Relaxed structures from a DFT study of the etch step (*Si)GeH2F + H2O(g) → *SiH + GeH2F(OH)(g) (H2O breaking the last Ge-Si back bond) on Si(111), with one H on each top Si atom

They can include metastable forms, forms that only their symmetry keeps from distorting, and reference structures, such as a clean host or a free molecule. Many lattices were held, and may come from another functional. Learned potentials proposed many of the starting structures, and made any amorphous part.

A slab (1 F, 1 Ge, 19 H and 54 Si atoms), relaxed in r2SCAN+rVV10 with the first 27 atoms held:
75
Lattice="11.531 0 0 -5.7655 9.9861 0 0 0 25" pbc="T T F"
H 1.922 1.11 6
H 5.765 1.11 6
H 9.609 1.11 6
H 0 4.438 6
H 3.844 4.438 6
H 7.687 4.438 6
H -1.922 7.767 6
H 1.922 7.767 6
H 5.766 7.767 6
Si 1.922 1.11 7.496
Si 5.765 1.11 7.496
Si 9.609 1.11 7.496
Si 0 4.438 7.496
Si 3.844 4.438 7.496
Si 7.687 4.438 7.496
Si -1.922 7.767 7.496
Si 1.922 7.767 7.496
Si 5.766 7.767 7.496
Si 0 0 8.28
Si 3.844 0 8.28
Si 7.687 0 8.28
Si -1.922 3.329 8.28
Si 1.922 3.329 8.28
Si 5.766 3.329 8.28
Si -3.844 6.657 8.28
Si 0 6.657 8.28
Si 3.844 6.657 8.28
Si 0.001 -0.001 10.628
Si 7.688 0.002 10.629
Si 1.922 3.326 10.628
Si 5.768 3.328 10.629
Si 9.608 3.327 10.629
Si -3.842 6.658 10.627
Si -0.001 6.658 10.625
Si 3.846 6.658 10.628
Si -1.921 9.984 10.626
Si 0 2.218 11.414
Si 3.846 2.216 11.412
Si 7.688 2.219 11.421
Si -1.92 5.546 11.41
Si 1.922 5.548 11.406
Si 5.77 5.548 11.414
Si -3.843 8.876 11.412
Si 0.002 8.875 11.41
Si 3.844 8.877 11.414
Si 0 2.215 13.765
Si 3.848 2.208 13.762
Si 7.686 2.22 13.774
Si -1.925 5.546 13.757
Si 5.776 5.549 13.765
Si 1.914 5.552 13.755
Si -3.841 8.874 13.762
Si -0.001 8.879 13.758
Si 3.846 8.877 13.764
Si 1.922 1.106 14.526
Si 5.77 1.104 14.538
Si 9.609 1.109 14.53
Si -0.003 4.436 14.519
Si 3.842 4.437 14.493
Si 7.694 4.437 14.54
Si -1.918 7.764 14.522
Si 1.922 7.769 14.521
Si 5.767 7.767 14.526
H 1.922 1.103 16.021
H 5.763 1.079 16.029
H 9.617 1.104 16.024
H 0.001 4.441 16.015
H 7.711 4.452 16.031
H -1.917 7.763 16.016
H 1.92 7.76 16.017
H 5.772 7.773 16.02
Ge 3.878 4.38 16.87
F 5.396 3.573 17.257
H 2.804 3.509 17.528
H 3.974 5.738 17.572

A slab (1 F, 1 Ge, 19 H and 54 Si atoms), relaxed in r2SCAN+rVV10 with the first 27 atoms held:
75
Lattice="11.531 0 0 -5.7655 9.9861 0 0 0 27.5" pbc="T T F"
H 1.922 1.11 6
H 5.765 1.11 6
H 9.609 1.11 6
H 0 4.438 6
H 3.844 4.438 6
H 7.687 4.438 6
H -1.922 7.767 6
H 1.922 7.767 6
H 5.766 7.767 6
Si 1.922 1.11 7.496
Si 5.765 1.11 7.496
Si 9.609 1.11 7.496
Si 0 4.438 7.496
Si 3.844 4.438 7.496
Si 7.687 4.438 7.496
Si -1.922 7.767 7.496
Si 1.922 7.767 7.496
Si 5.766 7.767 7.496
Si 0 0 8.28
Si 3.844 0 8.28
Si 7.687 0 8.28
Si -1.922 3.329 8.28
Si 1.922 3.329 8.28
Si 5.766 3.329 8.28
Si -3.844 6.657 8.28
Si 0 6.657 8.28
Si 3.844 6.657 8.28
Si 0 -0.001 10.627
Si 7.688 0.001 10.629
Si 1.923 3.326 10.628
Si 5.767 3.327 10.629
Si 9.607 3.327 10.629
Si -3.843 6.656 10.627
Si 0 6.657 10.626
Si 3.846 6.656 10.629
Si -1.921 9.983 10.626
Si 0 2.218 11.413
Si 3.846 2.214 11.411
Si 7.687 2.218 11.424
Si -1.92 5.546 11.411
Si 1.922 5.547 11.407
Si 5.769 5.546 11.415
Si -3.843 8.875 11.411
Si 0.003 8.875 11.411
Si 3.844 8.876 11.413
Si 0 2.217 13.763
Si 3.848 2.207 13.761
Si 7.685 2.219 13.778
Si -1.925 5.546 13.759
Si 5.776 5.547 13.767
Si 1.915 5.55 13.757
Si -3.841 8.873 13.761
Si -0.001 8.879 13.759
Si 3.845 8.877 13.764
Si 1.921 1.106 14.522
Si 5.768 1.104 14.541
Si 9.61 1.108 14.528
Si -0.003 4.436 14.522
Si 3.842 4.435 14.496
Si 7.694 4.437 14.543
Si -1.918 7.764 14.522
Si 1.921 7.768 14.522
Si 5.766 7.767 14.525
H 1.92 1.101 16.017
H 5.758 1.082 16.033
H 9.619 1.104 16.023
H 0.003 4.441 16.018
H 7.713 4.456 16.034
H -1.918 7.764 16.017
H 1.92 7.763 16.018
H 5.77 7.772 16.02
Ge 3.879 4.386 16.874
F 5.39 3.569 17.269
H 2.794 3.529 17.534
H 3.983 5.747 17.568

A slab (1 F, 1 Ge, 21 H, 1 O and 54 Si atoms), relaxed in r2SCAN+rVV10 with the first 27 atoms held:
78
Lattice="11.531 0 0 -5.7655 9.9861 0 0 0 27.5" pbc="T T F"
H 1.922 1.11 6
H 5.765 1.11 6
H 9.609 1.11 6
H 0 4.438 6
H 3.844 4.438 6
H 7.687 4.438 6
H -1.922 7.767 6
H 1.922 7.767 6
H 5.766 7.767 6
Si 1.922 1.11 7.496
Si 5.765 1.11 7.496
Si 9.609 1.11 7.496
Si 0 4.438 7.496
Si 3.844 4.438 7.496
Si 7.687 4.438 7.496
Si -1.922 7.767 7.496
Si 1.922 7.767 7.496
Si 5.766 7.767 7.496
Si 0 0 8.28
Si 3.844 0 8.28
Si 7.687 0 8.28
Si -1.922 3.329 8.28
Si 1.922 3.329 8.28
Si 5.766 3.329 8.28
Si -3.844 6.657 8.28
Si 0 6.657 8.28
Si 3.844 6.657 8.28
Si -1.92 3.331 10.628
Si 1.922 3.327 10.627
Si 5.766 3.331 10.63
Si -3.843 6.656 10.635
Si -0.003 6.656 10.628
Si 3.85 6.654 10.63
Si -5.759 9.983 10.628
Si -1.926 9.981 10.628
Si 1.922 9.984 10.618
Si 0.001 2.217 11.411
Si 3.845 2.215 11.407
Si 7.689 2.214 11.397
Si -1.922 5.547 11.428
Si 1.923 5.548 11.406
Si 5.77 5.546 11.436
Si -3.843 8.871 11.436
Si 0.003 8.877 11.401
Si 3.844 8.877 11.397
Si 7.691 2.213 13.737
Si -0.004 8.873 13.745
Si 3.846 8.876 13.738
Si 0.001 2.216 13.761
Si 3.846 2.205 13.756
Si -1.923 5.549 13.785
Si 1.92 5.554 13.756
Si 5.784 5.552 13.801
Si -3.844 8.866 13.797
Si 1.921 1.108 14.529
Si 5.776 1.103 14.512
Si 9.607 1.104 14.511
Si 0.006 4.434 14.523
Si 3.844 4.43 14.5
Si 7.702 4.41 14.542
Si -1.909 7.769 14.548
Si 1.925 7.777 14.51
Si 5.747 7.777 14.55
H 1.921 1.133 16.024
H 5.781 1.108 16.008
H 9.598 1.1 16.006
H 7.729 4.303 16.025
H 0.03 4.429 16.021
H -1.826 7.809 16.035
H 1.927 7.787 16.006
H 5.653 7.828 16.035
Ge 3.803 4.43 16.889
O 7.584 6.717 17.234
F 5.444 4.865 17.428
H 6.835 6.115 17.361
H 2.933 5.508 17.543
H 3.57 3.076 17.564
H -3.224 6.301 17.713

A slab (1 F, 1 Ge, 21 H, 1 O and 54 Si atoms), relaxed in r2SCAN+rVV10 with the first 27 atoms held:
78
Lattice="11.531 0 0 -5.7655 9.9861 0 0 0 27.5" pbc="T T F"
H 1.922 1.11 6
H 5.765 1.11 6
H 9.609 1.11 6
H 0 4.438 6
H 3.844 4.438 6
H 7.687 4.438 6
H -1.922 7.767 6
H 1.922 7.767 6
H 5.766 7.767 6
Si 1.922 1.11 7.496
Si 5.765 1.11 7.496
Si 9.609 1.11 7.496
Si 0 4.438 7.496
Si 3.844 4.438 7.496
Si 7.687 4.438 7.496
Si -1.922 7.767 7.496
Si 1.922 7.767 7.496
Si 5.766 7.767 7.496
Si 0 0 8.28
Si 3.844 0 8.28
Si 7.687 0 8.28
Si -1.922 3.329 8.28
Si 1.922 3.329 8.28
Si 5.766 3.329 8.28
Si -3.844 6.657 8.28
Si 0 6.657 8.28
Si 3.844 6.657 8.28
Si 0.002 0 10.626
Si 3.844 -0.001 10.627
Si 7.688 0.001 10.628
Si -1.922 3.329 10.628
Si 1.923 3.33 10.629
Si 5.767 3.328 10.628
Si -3.841 6.659 10.626
Si 0.002 6.657 10.63
Si 3.844 6.657 10.629
Si 0.001 2.218 11.411
Si 3.845 2.218 11.411
Si 7.689 2.219 11.415
Si -1.92 5.547 11.412
Si 1.924 5.547 11.421
Si 5.769 5.548 11.409
Si -3.842 8.876 11.414
Si 0.001 8.878 11.412
Si 3.846 8.877 11.411
Si 0.002 2.217 13.761
Si 3.847 2.215 13.76
Si 7.69 2.22 13.766
Si -1.922 5.549 13.762
Si 1.927 5.55 13.777
Si 5.775 5.552 13.758
Si -3.842 8.874 13.764
Si 0.001 8.878 13.761
Si 3.849 8.878 13.759
Si 1.924 1.107 14.522
Si 5.768 1.109 14.526
Si 9.612 1.109 14.524
Si -0.001 4.436 14.52
Si 3.858 4.435 14.51
Si 7.691 4.439 14.528
Si -1.918 7.767 14.526
Si 1.926 7.775 14.522
Si 5.767 7.767 14.528
H 1.925 1.103 16.017
H 5.763 1.109 16.022
H 9.615 1.106 16.019
H -0.024 4.429 16.016
H 3.902 4.426 16.005
H 7.688 4.442 16.023
H -1.916 7.767 16.021
H 1.924 7.796 16.017
H 5.764 7.763 16.022
H 1.998 5.769 17.458
H 2.059 3.17 17.724
Ge 2.322 4.555 18.307
O 3.99 4.763 18.842
H 4.29 4.043 19.408
F 1.322 4.634 19.732

A slab (1 F, 1 Ge, 21 H, 1 O and 54 Si atoms), relaxed in r2SCAN+rVV10 with the first 27 atoms held:
78
Lattice="11.531 0 0 -5.7655 9.9861 0 0 0 27.5" pbc="T T F"
H 1.922 1.11 6
H 5.765 1.11 6
H 9.609 1.11 6
H 0 4.438 6
H 3.844 4.438 6
H 7.687 4.438 6
H -1.922 7.767 6
H 1.922 7.767 6
H 5.766 7.767 6
Si 1.922 1.11 7.496
Si 5.765 1.11 7.496
Si 9.609 1.11 7.496
Si 0 4.438 7.496
Si 3.844 4.438 7.496
Si 7.687 4.438 7.496
Si -1.922 7.767 7.496
Si 1.922 7.767 7.496
Si 5.766 7.767 7.496
Si 0 0 8.28
Si 3.844 0 8.28
Si 7.687 0 8.28
Si -1.922 3.329 8.28
Si 1.922 3.329 8.28
Si 5.766 3.329 8.28
Si -3.844 6.657 8.28
Si 0 6.657 8.28
Si 3.844 6.657 8.28
Si 0.001 -0.001 10.626
Si 7.689 0.006 10.631
Si 1.923 3.327 10.626
Si 5.773 3.324 10.632
Si 9.604 3.323 10.631
Si -3.841 6.656 10.626
Si 0 6.657 10.625
Si 3.846 6.658 10.627
Si -1.92 9.983 10.626
Si 0.001 2.219 11.408
Si 3.846 2.217 11.406
Si 7.689 2.217 11.45
Si -1.919 5.544 11.408
Si 1.923 5.548 11.405
Si 5.769 5.546 11.408
Si -3.842 8.875 11.41
Si 0.004 8.875 11.409
Si 3.845 8.876 11.411
Si 0 2.214 13.755
Si 3.849 2.202 13.754
Si 7.69 2.214 13.817
Si -1.921 5.546 13.755
Si 1.918 5.553 13.756
Si 5.784 5.552 13.758
Si -3.838 8.873 13.759
Si 0.001 8.876 13.756
Si 3.848 8.88 13.76
Si 1.922 1.107 14.517
Si 5.76 1.097 14.547
Si 9.625 1.103 14.547
Si 0 4.432 14.517
Si 3.852 4.433 14.479
Si 7.697 4.445 14.545
Si -1.916 7.763 14.519
Si 1.926 7.772 14.522
Si 5.767 7.77 14.52
H 1.922 1.105 16.013
H 5.692 1.054 16.034
H 9.688 1.073 16.035
H 0.001 4.435 16.014
H 7.706 4.514 16.034
H -1.916 7.761 16.014
H 1.922 7.769 16.017
H 5.771 7.768 16.016
Ge 3.815 4.458 16.854
F 5.302 3.643 17.396
O 7.627 2.047 17.452
H 6.822 2.581 17.516
H 2.707 3.635 17.518
H 3.922 5.837 17.512
H 8.272 2.518 17.988

A slab (1 F, 1 Ge, 21 H, 1 O and 54 Si atoms), relaxed in r2SCAN+rVV10 with the first 27 atoms held:
78
Lattice="11.531 0 0 -5.7655 9.9861 0 0 0 27.5" pbc="T T F"
H 1.922 1.11 6
H 5.765 1.11 6
H 9.609 1.11 6
H 0 4.438 6
H 3.844 4.438 6
H 7.687 4.438 6
H -1.922 7.767 6
H 1.922 7.767 6
H 5.766 7.767 6
Si 1.922 1.11 7.496
Si 5.765 1.11 7.496
Si 9.609 1.11 7.496
Si 0 4.438 7.496
Si 3.844 4.438 7.496
Si 7.687 4.438 7.496
Si -1.922 7.767 7.496
Si 1.922 7.767 7.496
Si 5.766 7.767 7.496
Si 0 0 8.28
Si 3.844 0 8.28
Si 7.687 0 8.28
Si -1.922 3.329 8.28
Si 1.922 3.329 8.28
Si 5.766 3.329 8.28
Si -3.844 6.657 8.28
Si 0 6.657 8.28
Si 3.844 6.657 8.28
Si 7.687 -0.001 10.626
Si -1.921 3.328 10.628
Si 1.922 3.327 10.628
Si 5.767 3.33 10.63
Si -3.843 6.656 10.629
Si -0.001 6.66 10.625
Si 3.849 6.657 10.629
Si -5.764 9.985 10.627
Si -1.923 9.984 10.627
Si 0.001 2.218 11.413
Si 3.845 2.216 11.41
Si 7.688 2.217 11.412
Si -1.919 5.547 11.411
Si 1.923 5.549 11.404
Si 5.77 5.547 11.426
Si -3.844 8.874 11.416
Si 0.001 8.878 11.413
Si 3.844 8.877 11.41
Si 0.001 2.217 13.764
Si 3.844 2.206 13.761
Si 7.689 2.219 13.76
Si -1.921 5.55 13.76
Si 1.917 5.556 13.752
Si 5.783 5.556 13.784
Si -3.845 8.87 13.766
Si -0.004 8.878 13.762
Si 3.849 8.876 13.758
Si 1.92 1.103 14.526
Si 5.772 1.109 14.53
Si 9.609 1.107 14.522
Si 0.002 4.438 14.519
Si 3.844 4.436 14.49
Si 7.704 4.43 14.537
Si -1.921 7.765 14.53
Si 1.924 7.774 14.519
Si 5.762 7.776 14.546
H 1.918 1.096 16.021
H 5.765 1.11 16.024
H 9.609 1.106 16.017
H 0.014 4.445 16.016
H 7.75 4.41 16.025
H -1.915 7.765 16.024
H 1.922 7.769 16.014
H 5.75 7.795 16.036
Ge 3.795 4.455 16.868
F 5.435 3.985 17.382
H 2.906 3.407 17.539
H 3.602 5.826 17.52
H 6.523 5.436 17.821
O 6.92 6.315 17.921
H 7.612 6.195 18.577

A slab (1 F, 1 Ge, 21 H, 1 O and 54 Si atoms), relaxed in r2SCAN+rVV10 with the first 27 atoms held:
78
Lattice="11.531 0 0 -5.7655 9.9861 0 0 0 27.5" pbc="T T F"
H 1.922 1.11 6
H 5.765 1.11 6
H 9.609 1.11 6
H 0 4.438 6
H 3.844 4.438 6
H 7.687 4.438 6
H -1.922 7.767 6
H 1.922 7.767 6
H 5.766 7.767 6
Si 1.922 1.11 7.496
Si 5.765 1.11 7.496
Si 9.609 1.11 7.496
Si 0 4.438 7.496
Si 3.844 4.438 7.496
Si 7.687 4.438 7.496
Si -1.922 7.767 7.496
Si 1.922 7.767 7.496
Si 5.766 7.767 7.496
Si 0 0 8.28
Si 3.844 0 8.28
Si 7.687 0 8.28
Si -1.922 3.329 8.28
Si 1.922 3.329 8.28
Si 5.766 3.329 8.28
Si -3.844 6.657 8.28
Si 0 6.657 8.28
Si 3.844 6.657 8.28
Si 3.843 0.001 10.626
Si 7.688 0.005 10.628
Si 1.926 3.329 10.632
Si 5.767 3.328 10.632
Si 9.604 3.325 10.627
Si 0.008 6.655 10.623
Si 3.845 6.655 10.633
Si 7.683 6.659 10.625
Si -5.765 9.984 10.624
Si 0 2.217 11.403
Si 3.847 2.218 11.422
Si 7.685 2.22 11.432
Si 1.926 5.545 11.433
Si 5.767 5.546 11.425
Si -1.919 5.551 11.386
Si -3.842 8.877 11.412
Si 0 8.874 11.395
Si 3.844 8.877 11.408
Si -0.002 2.205 13.75
Si -1.939 5.556 13.722
Si -0.003 8.885 13.734
Si 3.85 2.221 13.777
Si 7.681 2.224 13.791
Si 5.767 5.544 13.781
Si 1.917 5.561 13.797
Si -3.843 8.875 13.763
Si 3.844 8.878 13.755
Si 1.923 1.11 14.522
Si 5.765 1.096 14.544
Si 9.608 1.107 14.524
Si -0.028 4.432 14.477
Si 3.836 4.442 14.55
Si 7.702 4.447 14.542
Si -1.912 7.766 14.506
Si 1.914 7.793 14.524
Si 5.763 7.769 14.525
H 5.756 1 16.03
H 1.905 1.11 16.018
H 9.633 1.099 16.019
H -0.112 4.397 15.979
H 7.803 4.51 16.026
H -1.901 7.749 16.002
H 1.909 7.837 16.014
H 5.761 7.783 16.02
F 5.716 3.404 16.863
Ge 4.145 4.258 16.912
H 1.039 5.234 17.005
O 1.817 5.572 17.472
H 3.291 3.249 17.677
H 4.5 5.502 17.718
H 1.643 5.394 18.402

A slab (1 F, 1 Ge, 21 H, 1 O and 54 Si atoms), relaxed in r2SCAN+rVV10 with the first 27 atoms held:
78
Lattice="11.531 0 0 -5.7655 9.9861 0 0 0 27.5" pbc="T T F"
H 1.922 1.11 6
H 5.765 1.11 6
H 9.609 1.11 6
H 0 4.438 6
H 3.844 4.438 6
H 7.687 4.438 6
H -1.922 7.767 6
H 1.922 7.767 6
H 5.766 7.767 6
Si 1.922 1.11 7.496
Si 5.765 1.11 7.496
Si 9.609 1.11 7.496
Si 0 4.438 7.496
Si 3.844 4.438 7.496
Si 7.687 4.438 7.496
Si -1.922 7.767 7.496
Si 1.922 7.767 7.496
Si 5.766 7.767 7.496
Si 0 0 8.28
Si 3.844 0 8.28
Si 7.687 0 8.28
Si -1.922 3.329 8.28
Si 1.922 3.329 8.28
Si 5.766 3.329 8.28
Si -3.844 6.657 8.28
Si 0 6.657 8.28
Si 3.844 6.657 8.28
Si -1.921 3.329 10.628
Si 1.922 3.328 10.628
Si 5.767 3.33 10.629
Si -3.842 6.657 10.629
Si 0 6.659 10.627
Si 3.849 6.657 10.629
Si -5.763 9.985 10.627
Si -1.923 9.984 10.628
Si 1.921 9.985 10.625
Si 0.001 2.218 11.412
Si 3.846 2.217 11.411
Si 7.689 2.216 11.408
Si -1.919 5.547 11.415
Si 1.924 5.549 11.406
Si 5.771 5.547 11.425
Si -3.843 8.874 11.419
Si 0 8.878 11.413
Si 3.844 8.877 11.409
Si 0.001 2.217 13.762
Si 3.846 2.206 13.762
Si 7.691 2.217 13.754
Si -1.92 5.55 13.764
Si 1.921 5.553 13.755
Si 5.787 5.554 13.783
Si -3.844 8.869 13.772
Si -0.005 8.876 13.762
Si 3.849 8.875 13.756
Si 1.92 1.104 14.525
Si 5.774 1.108 14.528
Si 9.609 1.106 14.52
Si 0.004 4.437 14.52
Si 3.851 4.435 14.495
Si 7.706 4.424 14.535
Si -1.921 7.765 14.537
Si 1.924 7.774 14.518
Si 5.761 7.773 14.545
H 1.92 1.11 16.02
H 5.77 1.113 16.023
H 9.607 1.106 16.015
H 0.016 4.439 16.017
H 7.749 4.389 16.022
H -1.909 7.768 16.03
H 1.921 7.775 16.014
H 5.74 7.791 16.035
Ge 3.799 4.496 16.875
F 5.459 4.171 17.432
H 3.496 5.867 17.484
H 2.98 3.403 17.567
H 6.648 5.593 17.731
O 7.171 6.408 17.779
H 7.736 6.286 18.547
